Relaxed crystal structures

CdBi2 (Pnnm), relaxed in r2SCAN+rVV10:
{"group": "Pnnm", "cell": {"a": 7.193, "b": 7.53, "c": 3.378}, "sites": [["Cd", "2a", 0, 0, 0], ["Bi", "4g", 0.1555, 0.3642, 0]]}

NaTlBi4 (Cmcm), relaxed in r2SCAN+rVV10:
{"group": "Cmcm", "cell": {"a": 6.659, "b": 19.617, "c": 5.696}, "sites": [["Na", "4c", 0, 0.122, 0.25], ["Tl", "4c", 0, 0.6197, 0.25], ["Bi", "8g", 0.2497, 0.4555, 0.25], ["Bi", "8g", 0.2334, 0.7891, 0.25]]}

Bi (R-3m), no spin, relaxed in r2SCAN+rVV10:
{"group": "R-3m", "cell": {"a": 4.52, "c": 12.042}, "sites": [["Bi", "6c", 0, 0, 0.2336]]}
